Relaxed structures: P42/mnm MgF2(100) on P212121 BeO2H2(001)

3 cells of MgF2(100) on 2 of BeO2H2(001), with [010] along [010]; the film is strained by −0.5% and −2.4% in the plane and +1.5% along its normal. The learned potential PET-MAD placed the film on the substrate, for up to three pairs of terminations. DFT then relaxed up to 6 Å on each side of the interface, with the rest of the substrate held and the rest of the film rigid, and the same atoms of each slab alone.

The interface (20 Be, 48 F, 40 H, 24 Mg and 40 O atoms), relaxed in r2SCAN+rVV10:
172
Lattice="0 4.5644 0 -8.8638 0 0 0 0 50.4" pbc="T T F"
H -8.188 1.941 6.962
H -3.756 1.941 6.962
O -7.408 1.761 7.488
O -2.976 1.761 7.488
H -7.759 0.419 8.276
H -3.327 0.419 8.276
Be -6.973 2.905 8.365
Be -2.541 2.905 8.365
O -7.876 4.099 8.724
O -3.444 4.099 8.724
O -5.723 2.715 9.274
O -1.291 2.715 9.274
H -5.451 1.787 9.398
H -1.019 1.787 9.398
Be -4.52 3.678 9.835
Be -0.088 3.678 9.835
O -5.131 0.407 10.573
O -0.699 0.407 10.573
H -7.197 2.579 10.611
H -2.765 2.579 10.611
H -6.043 0.318 10.902
H -1.611 0.318 10.902
O -8.115 2.691 10.9
O -3.683 2.691 10.9
Be -8.707 1.354 11.604
Be -4.276 1.354 11.604
H -7.672 4.073 11.996
H -3.24 4.073 11.996
O -7.468 0.455 12.147
O -3.037 0.455 12.147
O -5.253 1.827 12.823
O -0.821 1.827 12.823
H -5.456 2.773 12.974
H -1.024 2.773 12.974
Be -6.489 0.917 13.366
Be -2.058 0.917 13.366
H -8.28 1.95 13.971
H -3.848 1.95 13.971
O -5.908 4.152 14.079
O -1.476 4.152 14.079
O -7.387 1.87 14.37
O -2.955 1.87 14.37
H -5.016 4.232 14.477
H -0.584 4.232 14.477
Be -6.806 3.199 15.082
Be -2.374 3.199 15.082
H -7.84 0.491 15.474
H -3.408 0.491 15.474
O -8.043 4.11 15.626
O -3.611 4.11 15.626
O -5.827 2.737 16.301
O -1.395 2.737 16.301
H -5.624 1.791 16.453
H -1.192 1.791 16.453
Be -4.59 3.648 16.845
Be -0.158 3.648 16.845
H -7.232 2.614 17.45
H -2.8 2.614 17.45
O -5.171 0.413 17.557
O -0.74 0.413 17.557
O -8.124 2.695 17.849
O -3.692 2.695 17.849
H -6.064 0.332 17.956
H -1.632 0.332 17.956
Be -8.706 1.366 18.561
Be -4.274 1.366 18.561
H -7.672 4.073 18.953
H -3.24 4.073 18.953
O -7.468 0.455 19.105
O -3.037 0.455 19.105
O -5.253 1.827 19.78
O -0.821 1.827 19.78
H -5.438 2.768 19.939
H -0.986 2.779 19.898
Be -2.048 0.935 20.283
Be -6.513 0.941 20.363
O -1.395 4.167 20.942
H -3.825 1.968 21.036
O -5.922 4.187 21.127
H -8.257 2.005 21.203
O -2.901 1.856 21.323
H -0.498 4.334 21.253
O -7.327 1.88 21.446
H -5.012 4.338 21.409
Be -2.167 3.134 21.974
Be -6.6 3.117 22.221
H -3.241 0.451 22.451
O -3.242 4.083 22.745
H -7.598 0.36 22.894
O -1.023 2.596 22.933
O -5.294 2.503 22.972
O -7.687 3.998 23.17
H -1.084 1.691 23.294
H -5.43 1.649 23.412
Be -4.292 3.478 23.769
Be -0.225 3.599 23.885
H -2.029 4.558 23.941
O -1.189 0.279 24.352
O -5.005 0.068 24.58
H -5.827 4.179 24.821
F -3.38 2.447 24.9
F -0.089 2.643 25.241
F -6.274 2.441 25.372
Mg -1.722 1.568 25.862
Mg -4.741 1.46 26.012
Mg -7.659 1.648 26.3
F -3.168 0.616 26.841
F -0.276 0.631 26.944
F -6.235 0.542 27.017
F -1.74 2.904 27.416
F -4.697 2.856 27.511
F -7.678 2.902 27.695
Mg -3.219 3.832 28.337
Mg -0.309 3.873 28.43
Mg -6.156 3.827 28.47
F -7.668 0.238 29.34
F -4.673 0.224 29.3
F -1.781 0.222 29.303
F -3.224 2.505 29.838
F -6.173 2.503 29.891
F -0.293 2.511 29.868
Mg -7.662 1.57 30.766
Mg -4.707 1.57 30.766
Mg -1.752 1.57 30.766
F -6.184 0.661 31.686
F -3.23 0.661 31.686
F -0.275 0.661 31.686
F -7.662 2.944 32.173
F -4.707 2.944 32.173
F -1.753 2.944 32.173
Mg -6.184 3.853 33.094
Mg -3.23 3.853 33.094
Mg -0.275 3.853 33.094
F -7.662 0.197 34.015
F -4.707 0.197 34.015
F -1.753 0.197 34.015
F -6.184 2.479 34.501
F -3.23 2.479 34.501
F -0.275 2.479 34.501
Mg -7.662 1.57 35.422
Mg -4.707 1.57 35.422
Mg -1.752 1.57 35.422
F -6.184 0.661 36.342
F -3.23 0.661 36.342
F -0.275 0.661 36.342
F -7.662 2.944 36.828
F -4.707 2.944 36.828
F -1.753 2.944 36.828
Mg -6.184 3.853 37.749
Mg -3.23 3.853 37.749
Mg -0.275 3.853 37.749
F -7.662 0.22 38.655
F -4.707 0.22 38.655
F -1.752 0.22 38.655
F -6.184 2.511 39.2
F -3.23 2.511 39.2
F -0.275 2.511 39.2
Mg -7.662 1.564 40.091
Mg -4.708 1.564 40.091
Mg -1.753 1.564 40.091
F -6.185 0.594 40.965
F -3.23 0.594 40.965
F -0.276 0.594 40.965
F -7.662 2.817 41.613
F -4.707 2.817 41.613
F -1.753 2.817 41.613
Mg -6.185 3.9 42.451
Mg -3.23 3.9 42.451
Mg -0.276 3.9 42.451
F -7.662 4.518 43.448
F -4.708 4.518 43.448
F -1.753 4.518 43.448

The strained slab of P42/mnm MgF2(100) alone (48 F and 24 Mg atoms), relaxed in r2SCAN+rVV10:
72
Lattice="0 4.5644 0 -8.8638 0 0 0 0 32" pbc="T T F"
F -6.178 2.27 6.83
F -3.224 2.271 6.831
F -0.269 2.271 6.831
Mg -7.656 1.63 7.803
Mg -4.701 1.63 7.803
Mg -1.746 1.63 7.803
F -6.179 0.544 8.639
F -3.224 0.544 8.639
F -0.269 0.544 8.639
F -7.656 2.883 9.293
F -4.701 2.882 9.294
F -1.747 2.882 9.294
Mg -6.178 3.856 10.156
Mg -3.224 3.856 10.156
Mg -0.269 3.856 10.156
F -7.656 0.241 11.052
F -4.701 0.241 11.052
F -1.747 0.241 11.052
F -6.179 2.519 11.606
F -3.224 2.519 11.606
F -0.27 2.519 11.606
Mg -7.656 1.583 12.506
Mg -4.701 1.583 12.506
Mg -1.747 1.583 12.506
F -6.179 0.674 13.427
F -3.224 0.674 13.427
F -0.27 0.674 13.427
F -7.656 2.957 13.913
F -4.702 2.957 13.913
F -1.747 2.957 13.913
Mg -6.179 3.865 14.834
Mg -3.224 3.865 14.834
Mg -0.27 3.865 14.834
F -7.656 0.209 15.755
F -4.702 0.209 15.755
F -1.747 0.209 15.755
F -6.179 2.492 16.242
F -3.224 2.492 16.242
F -0.27 2.492 16.242
Mg -7.656 1.583 17.162
Mg -4.701 1.583 17.162
Mg -1.747 1.583 17.162
F -6.179 0.674 18.083
F -3.224 0.674 18.083
F -0.27 0.674 18.083
F -7.656 2.957 18.569
F -4.702 2.957 18.569
F -1.747 2.957 18.569
Mg -6.179 3.865 19.49
Mg -3.224 3.865 19.49
Mg -0.27 3.865 19.49
F -7.656 0.233 20.395
F -4.701 0.233 20.395
F -1.747 0.233 20.395
F -6.179 2.524 20.941
F -3.224 2.524 20.941
F -0.27 2.524 20.941
Mg -7.657 1.577 21.831
Mg -4.702 1.577 21.831
Mg -1.747 1.577 21.831
F -6.179 0.606 22.706
F -3.224 0.606 22.706
F -0.27 0.606 22.706
F -7.656 2.829 23.354
F -4.702 2.829 23.354
F -1.747 2.829 23.354
Mg -6.179 3.913 24.192
Mg -3.224 3.913 24.192
Mg -0.27 3.913 24.192
F -7.657 4.531 25.189
F -4.702 4.531 25.189
F -1.748 4.531 25.189

The interface (20 Be, 48 F, 40 H, 24 Mg and 40 O atoms), relaxed in r2SCAN+rVV10:
172
Lattice="0 4.5644 0 -8.8638 0 0 0 0 50.4" pbc="T T F"
H -5.21 2.675 7.079
H -0.778 2.675 7.079
O -4.994 1.785 7.366
O -0.562 1.785 7.366
Be -6.095 1.133 8.164
Be -1.663 1.133 8.164
H -8.133 1.938 8.203
H -3.701 1.938 8.203
O -5.893 4.243 8.636
O -1.461 4.243 8.636
O -7.297 1.91 8.773
O -2.865 1.91 8.773
H -4.958 4.068 8.846
H -0.526 4.068 8.846
Be -6.795 3.239 9.55
Be -2.363 3.239 9.55
H -7.879 0.481 9.941
H -3.447 0.481 9.941
O -8.04 4.101 10.105
O -3.608 4.101 10.105
O -5.831 2.744 10.776
O -1.399 2.744 10.776
H -5.631 1.801 10.924
H -1.199 1.801 10.924
Be -4.592 3.645 11.322
Be -0.16 3.645 11.322
H -7.232 2.614 11.93
H -2.8 2.614 11.93
O -5.171 0.413 12.037
O -0.74 0.413 12.037
O -8.124 2.695 12.328
O -3.692 2.695 12.328
H -6.064 0.332 12.435
H -1.632 0.332 12.435
Be -8.706 1.366 13.04
Be -4.274 1.366 13.04
H -7.672 4.073 13.433
H -3.24 4.073 13.433
O -7.468 0.455 13.584
O -3.037 0.455 13.584
O -5.253 1.827 14.259
O -0.821 1.827 14.259
H -5.456 2.773 14.411
H -1.024 2.773 14.411
Be -6.489 0.917 14.803
Be -2.058 0.917 14.803
H -8.28 1.95 15.408
H -3.848 1.95 15.408
O -5.908 4.152 15.516
O -1.476 4.152 15.516
O -7.387 1.87 15.807
O -2.955 1.87 15.807
H -5.016 4.232 15.914
H -0.584 4.232 15.914
Be -6.806 3.199 16.519
Be -2.374 3.199 16.519
H -7.84 0.491 16.911
H -3.408 0.491 16.911
O -8.043 4.11 17.063
O -3.611 4.11 17.063
O -5.827 2.737 17.738
O -1.395 2.737 17.738
H -5.624 1.791 17.89
H -1.192 1.791 17.89
Be -4.59 3.648 18.282
Be -0.158 3.648 18.282
H -7.232 2.614 18.887
H -2.8 2.614 18.887
O -5.171 0.413 18.994
O -0.74 0.413 18.994
O -8.124 2.695 19.285
O -3.692 2.695 19.285
H -6.064 0.332 19.393
H -1.632 0.332 19.393
Be -8.708 1.368 19.992
Be -4.283 1.375 20.006
H -3.248 4.088 20.42
H -7.667 4.087 20.491
O -7.473 0.47 20.609
O -3.063 0.471 20.552
O -0.865 1.871 21.149
O -5.266 1.857 21.235
H -5.435 2.804 21.341
H -1.048 2.82 21.293
Be -2.081 0.975 21.745
Be -6.542 1.043 21.836
H -8.406 2.068 22.182
H -3.861 1.981 22.449
O -1.465 4.21 22.431
O -7.506 2.157 22.561
O -2.924 1.992 22.706
O -6.017 4.342 22.784
H -0.65 4.392 22.973
H -5.142 4.401 23.214
Be -2.399 3.327 23.38
Be -7.174 3.426 23.451
H -8.006 0.77 23.942
O -8.312 4.42 24.029
H -3.283 0.596 24.097
O -3.436 4.209 24.198
F -1.408 2.695 24.729
F -6.973 2.62 24.918
F -4.318 2.146 25.392
Mg -8.701 3.456 25.781
Mg -2.877 3.321 25.945
Mg -5.657 3.253 26.137
F -1.328 4.349 26.719
F -7.188 4.336 26.78
F -4.271 4.311 26.931
F -8.686 2.022 27.25
F -2.751 2.058 27.461
F -5.778 2.032 27.573
Mg -7.247 1.052 28.306
Mg -4.246 1.08 28.344
Mg -1.296 1.078 28.252
F -8.714 0.118 29.161
F -5.756 0.113 29.217
F -2.756 0.129 29.203
F -7.245 2.404 29.748
F -1.292 2.41 29.728
F -4.258 2.411 29.77
Mg -8.697 3.344 30.653
Mg -5.743 3.344 30.653
Mg -2.788 3.344 30.653
F -7.22 4.253 31.573
F -4.265 4.253 31.573
F -1.311 4.253 31.573
F -8.697 1.97 32.06
F -5.743 1.97 32.06
F -2.788 1.97 32.06
Mg -7.22 1.061 32.981
Mg -4.265 1.061 32.981
Mg -1.311 1.061 32.981
F -8.697 0.153 33.902
F -5.743 0.153 33.902
F -2.788 0.153 33.902
F -7.22 2.435 34.388
F -4.265 2.435 34.388
F -1.311 2.435 34.388
Mg -8.697 3.344 35.308
Mg -5.743 3.344 35.308
Mg -2.788 3.344 35.308
F -7.22 4.253 36.229
F -4.265 4.253 36.229
F -1.311 4.253 36.229
F -8.697 1.97 36.715
F -5.743 1.97 36.715
F -2.788 1.97 36.715
Mg -7.22 1.061 37.636
Mg -4.265 1.061 37.636
Mg -1.311 1.061 37.636
F -8.697 0.13 38.542
F -5.743 0.13 38.542
F -2.788 0.13 38.542
F -7.22 2.403 39.087
F -4.265 2.403 39.087
F -1.311 2.403 39.087
Mg -8.698 3.35 39.978
Mg -5.743 3.35 39.978
Mg -2.788 3.35 39.978
F -7.22 4.32 40.852
F -4.266 4.32 40.852
F -1.311 4.32 40.852
F -8.697 2.097 41.5
F -5.743 2.097 41.5
F -2.788 2.097 41.5
Mg -7.22 1.014 42.338
Mg -4.266 1.014 42.338
Mg -1.311 1.014 42.338
F -8.698 0.396 43.335
F -5.743 0.396 43.335
F -2.789 0.396 43.335
